Relaxed structures: amorphous Ge18Sb6Se76

A learned potential made each cell by melting and quenching, and DFT then relaxed it at 0 K.

A cell of the glass, with its volume free (Ge18Sb6Se76), relaxed in r2SCAN+rVV10:
100
Lattice="14.6016 0 0 0 14.6016 0 0 0 14.6016" pbc="T T T"
Se 8.727 11.433 0.035
Ge 10.656 10.076 0.298
Se 5.714 12.908 0.547
Se 2.975 2.92 0.719
Se 9.934 7.873 0.848
Se 11.327 14.49 0.792
Ge 12.951 12.801 1.135
Se 8.008 4.821 1.463
Se 2.099 11.925 1.738
Se 3.434 8.078 2.055
Se 5.344 9.404 2.052
Se 12.015 10.816 2.062
Ge 4.436 11.616 2.059
Se 1.165 2.564 2.209
Se 7.599 1.906 2.489
Se 7.122 6.59 2.75
Se 14.253 13.658 2.901
Sb 12.305 0.814 3.035
Se 9.717 2.727 3.1
Se 7.89 14.288 3.325
Se 0.32 8.89 3.379
Se 12.205 6.115 3.604
Se 1.964 5.487 3.903
Se 2.699 2.21 4.017
Se 8.303 9.054 4.074
Se 5.582 5.681 4.292
Se 4.582 12.583 4.267
Sb 2.495 7.964 4.507
Ge 13.453 7.753 4.804
Se 11.371 13.836 4.906
Se 8.715 11.171 5.026
Se 2.776 11.303 5.147
Ge 9.265 0.233 5.231
Se 1.91 0.4 5.218
Se 13.679 3.212 5.287
Se 10.596 5.814 5.286
Se 11.86 9.468 5.292
Se 9.484 2.595 5.427
Ge 9.935 8.085 5.516
Ge 0.732 4.854 5.824
Se 6.793 5.42 6.295
Se 6.095 0.82 6.428
Se 5.654 9.168 6.421
Ge 0.514 1.81 6.603
Se 14.27 11.35 6.608
Se 14.448 6.865 6.793
Ge 3.866 10.56 7.162
Se 8.057 14.25 7.209
Se 1.868 3.557 7.477
Sb 8.408 10.86 7.647
Se 9.216 8.351 7.764
Se 13.998 0.182 7.999
Se 5.847 2.466 8.012
Se 10.698 12.129 8.023
Sb 5.96 7.184 8.097
Se 3.445 6.454 8.168
Sb 12.535 10.302 8.254
Se 4.568 12.553 8.284
Se 2.384 13.525 8.388
Ge 0.996 11.571 8.57
Se 2.326 9.593 8.659
Se 5.387 0.887 9.776
Se 13.808 1.054 10.163
Se 11.748 2.177 10.185
Se 13.951 11.469 10.232
Se 9.829 14.291 10.204
Se 12.322 4.433 10.519
Ge 3.276 5.867 10.488
Se 5.709 10.757 10.519
Se 1.003 5.169 10.616
Se 8.283 3.072 10.849
Se 5.264 4.566 10.913
Se 8.941 9.632 11.039
Se 2.377 1.868 11.516
Ge 4.683 2.319 11.534
Se 6.766 8.958 11.635
Se 6.706 12.657 11.608
Se 9.726 6.538 11.712
Se 8.569 0.976 11.828
Se 10.754 12.972 11.864
Se 3.565 7.741 11.963
Se 1.31 8.498 11.972
Ge 8.777 11.661 12.273
Se 2.939 13.578 12.276
Ge 1.356 3.778 12.503
Se 3.08 11.253 12.578
Ge 8.96 4.503 12.692
Ge 12.441 4.202 12.883
Se 11.916 9.605 12.919
Se 14.095 2.598 13.421
Ge 11.105 7.429 13.44
Se 5.653 1.659 13.598
Se 14.096 12.514 13.674
Se 6.956 4.95 13.929
Se 13.113 6.231 13.854
Se 10.526 3.312 13.997
Se 2.578 4.939 14.188
Se 0.847 8.745 14.235
Ge 1.367 11.094 14.214
Sb 3.82 14.579 14.545

A cell of the glass, with its volume free (Ge18Sb6Se76), relaxed in r2SCAN+rVV10:
100
Lattice="14.5528 0 0 0 14.5528 0 0 0 14.5528" pbc="T T T"
Se 4.483 5.48 0.103
Se 7.671 1.392 0.396
Ge 14.022 14.337 0.561
Se 14.086 2.131 0.715
Ge 11.734 2.454 0.817
Se 11.819 8.252 1.07
Se 5.333 9.204 1.069
Se 11.639 4.776 1.29
Se 7.814 6.071 1.372
Ge 5.527 1.567 1.453
Ge 5.591 6.906 1.591
Se 8.097 12.26 1.816
Se 2.736 11.749 2.019
Se 9.85 8.958 2.141
Se 1.801 4.322 2.166
Se 1.676 8.104 2.256
Se 10.787 1.105 2.567
Ge 3.508 9.583 2.558
Se 13.597 13.266 2.668
Se 5.329 3.511 2.836
Se 5.222 14.306 3.044
Se 8.912 7.084 3.182
Ge 2.563 6.186 3.38
Se 7.482 13.915 3.426
Se 12.76 0.617 3.744
Se 7.465 3.394 3.732
Se 4.859 6.672 3.887
Se 12.845 9.719 3.898
Se 12.737 5.586 4.144
Sb 0.324 3.828 4.332
Se 1.772 13.612 4.635
Se 4.257 9.6 4.853
Se 10.441 12.039 4.883
Se 0.385 9.993 4.962
Se 4.204 12.007 5.155
Se 7.019 1.855 5.537
Se 1.701 5.753 5.509
Ge 11.402 10.078 5.8
Se 2.213 2.522 6.053
Se 9.445 4.693 6.195
Se 12.858 6.387 6.339
Se 14.351 11.814 6.316
Se 1.31 0.453 6.375
Se 10.752 1.068 6.429
Se 8.734 12.789 6.405
Se 9.999 8.24 6.476
Ge 8.908 2.47 6.811
Se 7.957 9.327 7.008
Se 12.511 2.499 7.278
Ge 11.511 4.687 7.362
Se 6.547 5.59 7.556
Se 12.79 10.614 7.67
Sb 3.608 12.456 7.724
Se 5.933 13.477 8.232
Se 4.334 6.113 8.254
Se 1.219 7.527 8.495
Se 9.634 12.626 8.519
Se 4.494 2.603 8.627
Se 0.195 4.165 8.704
Se 4.082 10.114 8.675
Se 8.427 2.331 9.121
Ge 6.538 3.765 9.087
Sb 1.53 9.996 9.126
Sb 9.041 10.112 9.227
Se 13.647 7.649 9.562
Ge 5.119 0.61 9.726
Se 11.05 5.114 9.672
Se 13.131 14.09 9.879
Se 1.019 2.396 10.076
Ge 13.34 5.37 10.247
Ge 4.598 6.068 10.641
Se 7.068 10.757 10.787
Se 0.01 12.504 10.838
Se 3.241 14.417 11.025
Se 13.682 1.486 11.08
Se 6.509 4.801 11.207
Se 6.646 1.012 11.496
Se 2.601 5.24 11.61
Se 11.423 10.707 11.641
Se 1.265 9.382 11.718
Se 4.846 8.124 11.761
Se 13.657 4.732 12.528
Se 7.89 9.465 12.562
Se 8.935 13.206 12.631
Se 2.987 10.677 12.688
Ge 13.152 11.916 12.683
Ge 4.79 0.295 12.791
Se 9.639 4.083 12.859
Se 10.746 2.034 13.192
Sb 2.979 7.196 13.311
Se 11.264 7.682 13.404
Ge 11.55 5.324 13.531
Sb 9.745 10.982 13.624
Se 12.147 13.791 13.745
Se 5.333 12.879 13.974
Se 1.563 13.969 14.119
Se 3.936 1.945 14.279
Ge 1.682 11.634 14.444
Se 14.074 10.684 14.549
Ge 7.552 13.612 14.493

A cell of the glass, with its volume free (Ge18Sb6Se76), relaxed in r2SCAN+rVV10:
100
Lattice="14.5466 0 0 0 14.5466 0 0 0 14.5466" pbc="T T T"
Se 14.414 14.418 0.205
Ge 11.016 6.67 0.573
Se 11.247 9.027 0.646
Se 4.127 8.877 0.98
Se 4.308 6.546 1.203
Ge 13.548 9.074 1.339
Se 7.727 4.156 1.586
Se 14.309 6.826 1.589
Sb 12.199 3.431 1.715
Se 1.612 11.517 1.715
Ge 5.236 14.13 1.876
Se 5.228 11.806 1.964
Se 5.531 3.603 2.141
Se 0.218 13.357 2.254
Se 10.641 5.456 2.629
Se 7.368 0.332 2.671
Se 11.797 14.384 2.679
Se 10.472 1.832 2.776
Se 3.418 0.74 2.938
Se 1.469 3.889 2.922
Se 9.053 11.135 2.959
Se 14.165 2.533 3.247
Se 8.596 7.335 3.309
Se 13.557 10.218 3.417
Ge 6.333 2.145 3.866
Ge 9.896 9.268 4.089
Se 5.869 9.298 4.396
Sb 6.852 11.743 4.399
Se 12.171 8.735 4.546
Se 11.133 13.196 4.561
Se 0.787 7.352 4.92
Se 4.546 1.034 4.996
Ge 1.604 5.089 5.039
Se 2.853 8.447 5.013
Se 7.785 3.215 5.368
Ge 7.513 7.998 5.469
Se 0.305 12.366 5.538
Se 3.9 5.045 5.595
Se 0.04 0.122 5.919
Se 3.886 12.48 5.896
Sb 8.745 0.884 6.174
Ge 12.229 14.41 6.289
Se 9.33 9.14 6.402
Se 11.089 1.896 6.736
Se 0.626 3.803 6.775
Se 6.675 6.458 7.118
Se 7.579 11.84 7.15
Se 3.412 8.669 7.29
Sb 3.132 3.337 7.446
Ge 2.968 11.005 7.53
Se 9.968 5.247 7.564
Se 0.584 11.315 7.607
Ge 5.531 12.797 7.665
Se 11.735 12.771 7.96
Se 5.663 0.645 8.146
Se 13.328 6.6 8.247
Se 7.919 0.98 8.637
Se 12.009 4.667 8.558
Se 11.761 8.229 8.915
Se 7.393 7.71 8.952
Se 13.705 1.474 9.161
Se 3.678 5.096 9.33
Se 4.303 11.668 9.391
Ge 9.114 6.158 9.613
Ge 12.488 14.109 9.744
Se 2.793 1.455 10.504
Se 1.768 7.689 10.715
Se 8.021 4.389 10.824
Se 10.791 7.35 10.865
Se 1.005 9.874 10.923
Se 10.45 11.172 10.944
Se 10.737 0.549 10.998
Ge 2.82 3.743 11.072
Se 14.02 12.826 11.059
Se 7.312 13.236 11.329
Sb 0.345 1.571 11.51
Se 0.512 4.156 11.472
Ge 9.57 13.201 11.795
Se 13.516 9.252 12.077
Ge 12.461 11.392 12.118
Se 5.492 7.392 12.153
Se 11.573 3.963 12.409
Ge 9.209 4.377 12.855
Se 4.547 11.304 12.861
Se 4.145 3.872 13.05
Se 1.729 7.033 12.988
Ge 3.912 6.197 13.43
Ge 5.503 9.266 13.6
Se 9.103 6.589 13.701
Se 12.13 2.218 13.842
Se 7.772 9.818 13.79
Sb 6.819 12.265 13.799
Se 3.024 14.101 13.829
Se 5.153 0.423 14.153
Se 9.845 13.142 14.189
Se 13.129 5.902 14.262
Se 8.411 2.715 14.362
Se 12.047 12.213 14.355
Se 1.667 1.42 14.542
Se 0.406 10.463 14.519

A cell of the glass, with its volume free (Ge18Sb6Se76), relaxed in r2SCAN+rVV10:
100
Lattice="14.3819 0 0 0 14.3819 0 0 0 14.3819" pbc="T T T"
Se 10.549 10.368 0.03
Se 14.286 3.634 0.252
Ge 12.933 5.606 0.309
Se 5.367 14.165 0.449
Se 0.338 11.267 0.577
Ge 9.122 1.082 0.901
Se 11.316 1.989 0.946
Se 7.381 2.758 0.878
Se 5.074 5.908 0.992
Se 8.763 6.883 1.128
Ge 6.551 7.787 1.198
Ge 0.027 9.055 1.366
Se 4.755 12.221 1.586
Se 0.278 0.356 1.835
Se 2.205 8.22 1.965
Ge 6.418 0.986 2.177
Se 11.754 5.797 2.341
Ge 11.012 10.39 2.379
Sb 7.201 11.116 2.427
Ge 13.896 12.554 2.397
Se 0.681 4.019 2.49
Se 11.553 12.717 2.569
Se 8.455 14.364 2.917
Se 5.77 9.01 3.036
Se 12.844 9.041 3.139
Se 11.569 1.992 3.303
Se 3.289 2.206 3.288
Ge 12.838 3.988 3.404
Ge 1.841 0.312 3.623
Se 2.617 12.443 3.64
Se 9.348 9.773 3.82
Se 5.284 1.35 4.207
Se 8.103 6.354 4.312
Se 0.417 11.955 4.51
Se 4.225 6.13 4.577
Se 6.608 12.166 4.812
Se 0.791 7.381 4.992
Se 10.292 6.124 5.099
Se 0.993 4.985 5.383
Se 0.748 0.594 5.745
Se 13.133 4.391 5.728
Se 3.08 9.97 5.82
Se 9.897 13.124 5.778
Ge 2.959 7.606 5.992
Se 4.997 4.647 6.213
Ge 7.214 5.512 6.34
Se 6.956 10.458 6.414
Se 2.227 2.36 6.47
Se 12.471 9.637 6.503
Sb 10.079 8.36 6.848
Se 11.893 13.493 6.908
Se 4.473 13.247 6.985
Ge 4.773 10.858 7.247
Se 8.402 3.763 7.357
Se 8.262 13.758 7.43
Se 11.553 1.379 7.54
Se 7.34 7.206 8.046
Se 2.897 6.565 8.135
Se 0.904 7.829 8.441
Se 0.493 11.544 8.528
Se 11.14 6.663 8.574
Se 1.668 2.596 8.725
Se 12.645 10.497 8.717
Se 0.031 4.313 8.771
Se 2.953 13.706 8.754
Ge 9.759 0.476 8.876
Se 9.7 10.316 8.965
Sb 8.912 5.48 9.274
Se 4.524 10.207 9.516
Se 12.568 3.297 9.893
Se 8.455 1.986 10.196
Se 10.532 13.171 10.35
Sb 4.629 1.386 10.394
Ge 3.975 12.321 10.45
Se 5.297 5.105 10.507
Se 8.297 9.29 10.498
Se 1.232 8.593 10.653
Se 13.995 0.055 10.787
Sb 13.024 8.614 10.824
Ge 0.311 12.151 10.825
Se 5.855 13.571 11.165
Se 13.164 5.049 11.467
Se 9.711 7.78 11.727
Se 10.141 2.465 11.766
Se 5.775 7.038 11.784
Se 12.959 10.976 11.945
Se 2.633 1.524 12.05
Se 5.949 3.418 12.065
Se 2.351 11.996 12.13
Ge 10.764 0.175 12.238
Se 2.466 5.276 12.651
Se 13.072 0.306 12.943
Se 11.325 5.237 12.974
Ge 4 6.857 13.464
Sb 3.742 3.256 13.642
Se 9.02 13.775 13.63
Se 6.779 9.353 13.756
Se 13.752 7.721 13.862
Ge 9.08 8.586 13.892
Se 3.144 8.953 14.277

A cell of the glass, with its volume free (Ge18Sb6Se76), relaxed in r2SCAN+rVV10:
100
Lattice="14.58 0 0 0 14.58 0 0 0 14.58" pbc="T T T"
Se 1.005 4.018 0.466
Se 5.514 7.688 0.494
Se 13.458 8.86 0.584
Se 10.522 5.304 0.796
Sb 3.422 9.093 0.9
Se 14.57 0.233 1.132
Se 8.392 6.138 1.349
Se 2.136 6.932 1.333
Se 3.551 12.641 1.519
Ge 7.451 3.964 1.709
Se 13.121 11.65 2.048
Se 5.149 4.435 2.093
Se 8.709 11.394 2.11
Se 13.239 7.726 2.606
Se 2.545 1.715 2.829
Ge 13.315 1.136 2.955
Se 13.222 3.484 2.999
Se 11.123 0.18 3.084
Ge 0.986 7.776 3.202
Ge 3.727 14.27 3.241
Ge 3.443 11.182 3.418
Se 6.995 11.932 3.547
Se 5.89 0.69 3.57
Ge 4.58 2.675 3.649
Se 8.351 2.966 3.662
Se 10.469 6.207 3.845
Se 1.346 10.072 3.796
Se 5.54 10.053 3.759
Ge 12.034 12.698 3.87
Se 0.104 0.349 4.765
Ge 8.613 5.033 4.825
Se 1.27 6.051 4.833
Se 6.706 6.458 4.882
Se 10.619 11.16 4.997
Se 3.096 12.861 5.068
Sb 12.469 3.471 5.528
Se 12.071 6.058 5.546
Se 13.402 13.202 5.721
Se 4.208 3.588 5.844
Se 3.956 8.201 6.112
Se 9.632 0.24 6.216
Se 7.783 7.87 6.439
Se 0.264 3.285 6.599
Ge 1.787 7.443 6.671
Ge 9.704 12.5 6.758
Se 7.631 11.356 6.936
Se 4.752 0.105 6.952
Se 9.018 4.266 7.021
Se 0.248 9.241 6.961
Se 5.667 2.274 7.115
Se 4.137 10.138 7.46
Se 11.276 8.965 7.665
Ge 7.955 6.142 8.071
Se 8.687 0.767 8.31
Ge 0.273 4.695 8.507
Se 5.703 5.616 8.643
Se 2.119 6.153 8.625
Ge 13.394 8.313 8.617
Se 1.389 14.467 8.576
Se 12.848 5.975 8.741
Se 6.537 12.176 8.84
Se 12.58 1.132 8.857
Se 10.865 12.247 8.857
Se 3.719 14.032 8.957
Se 0.172 12.638 9.35
Se 11.587 3.159 9.453
Se 9.817 8.945 9.487
Se 3.591 9.313 9.545
Ge 10.609 14.539 9.476
Se 9.298 6.695 9.966
Se 0.661 3.24 10.325
Se 4.281 2.802 10.641
Se 8.242 3.277 10.589
Ge 6.081 4.305 10.572
Se 5.574 8.568 10.643
Se 13.76 9.431 10.674
Sb 7.763 11.707 11.058
Se 13.764 13.558 11.312
Sb 13.083 4.078 11.465
Se 10.268 0.177 11.817
Se 7.981 14.228 11.751
Se 5.351 12.291 11.917
Se 12.276 8.128 11.981
Ge 5.058 10.015 12.463
Se 6.278 5.478 12.648
Se 2.049 0.984 12.77
Ge 8.241 4.122 12.81
Se 10.263 5.364 13.012
Se 2.791 9.615 13.006
Se 12.765 2.03 13.064
Sb 3.934 2.776 13.226
Se 2.298 4.795 13.242
Se 14.183 12.068 13.182
Se 13.682 7.097 13.527
Se 10.315 11.165 13.729
Ge 0.324 1.935 14.074
Se 6.561 9.659 14.297
Se 8.01 2.467 14.505
Se 8.517 12.451 14.497
Sb 12.117 12.942 14.544

A cell of the glass, with its volume free (Ge18Sb6Se76), relaxed in r2SCAN+rVV10:
100
Lattice="14.5965 0 0 0 14.5965 0 0 0 14.5965" pbc="T T T"
Se 11.881 11.517 0.126
Se 6.94 8.704 0.178
Se 4.296 1.043 0.628
Se 4.146 3.411 0.829
Se 5.379 7.052 0.751
Se 0.16 4.219 0.933
Sb 5.607 10.853 0.869
Se 1.612 12.483 1.137
Se 13.126 0.31 1.437
Se 10.018 3.008 1.97
Se 12.017 6.741 2.273
Se 12.79 11.015 2.271
Ge 14.176 12.989 2.39
Ge 14.125 5.756 2.687
Se 1.098 7.602 2.67
Se 3.264 12.87 2.736
Se 7.064 11.35 2.967
Se 9.533 14.118 2.956
Se 3.994 3.991 3.054
Se 8.521 1.63 3.16
Se 8.772 7.506 3.334
Se 3.104 10.609 3.566
Se 6.234 4.25 3.842
Sb 6.884 9.071 4.275
Se 2.617 7.16 4.393
Se 11.354 14.386 4.433
Se 0.178 13.431 4.629
Se 14.194 4.552 4.779
Se 6.209 0.363 5.068
Se 11.9 4.271 5.139
Se 12.097 8.211 5.336
Se 4.577 10.765 5.398
Sb 13.346 11.378 5.356
Ge 9.727 8.044 5.451
Se 2.637 1.113 5.891
Se 5.806 7.008 5.863
Sb 5.682 2.812 5.99
Se 8.478 9.971 6.053
Se 11.249 12.751 6.101
Se 1.711 8.126 6.405
Ge 11.837 6.176 6.58
Se 8.052 3.47 6.886
Se 3.045 13.634 6.892
Ge 5.411 14.062 7.091
Ge 3.532 9.439 7.156
Se 2.332 4.601 7.296
Se 9.621 6.538 7.306
Se 14.007 1.48 7.483
Ge 1.64 2.313 7.734
Se 9.412 0.228 7.787
Se 5.535 8.289 7.754
Se 14.001 10.8 7.815
Se 6.498 12.087 7.846
Se 13.705 5.867 7.971
Ge 7.81 1.804 8.542
Se 5.536 1.133 8.763
Se 5.621 4.87 8.813
Se 10.076 11.115 8.882
Ge 8.512 12.938 8.873
Se 3.105 10.885 8.991
Se 3.337 5.387 9.247
Se 13.143 12.319 9.373
Se 13.152 1.818 9.643
Se 2.413 1.793 9.883
Ge 12.686 6.01 10.08
Se 10.624 4.905 10.385
Se 0.492 12.98 10.519
Se 0.952 8.384 10.578
Ge 0.436 0.77 10.682
Se 8.239 2.613 10.724
Se 12.119 8.193 10.791
Ge 3.029 9.444 10.908
Ge 6.407 4.139 10.992
Se 8.308 8.322 10.951
Se 9.508 10.369 11.059
Se 8.175 13.665 11.069
Se 14.371 4.867 11.298
Se 4.857 7.959 11.373
Ge 10.18 6.978 11.502
Sb 6.3 11.999 11.739
Se 4.44 13.814 11.97
Se 4.63 2.995 12.112
Se 7.161 5.885 12.259
Ge 0.68 6.771 12.339
Se 11.61 0.523 12.391
Se 3.035 10.996 12.756
Se 0.74 1.127 13.006
Sb 5.923 0.997 13.143
Se 2.55 5.604 13.227
Se 13.767 12.044 13.426
Ge 3.919 7.477 13.515
Ge 13.479 14.418 13.737
Se 9.798 0.517 13.873
Se 10.008 6.751 13.873
Se 13.993 7.766 14.079
Se 7.354 12.224 14.118
Se 2.411 9.23 14.195
Se 9.274 2.746 14.346
Se 12.667 3.916 14.524
Ge 12.201 6.259 14.545
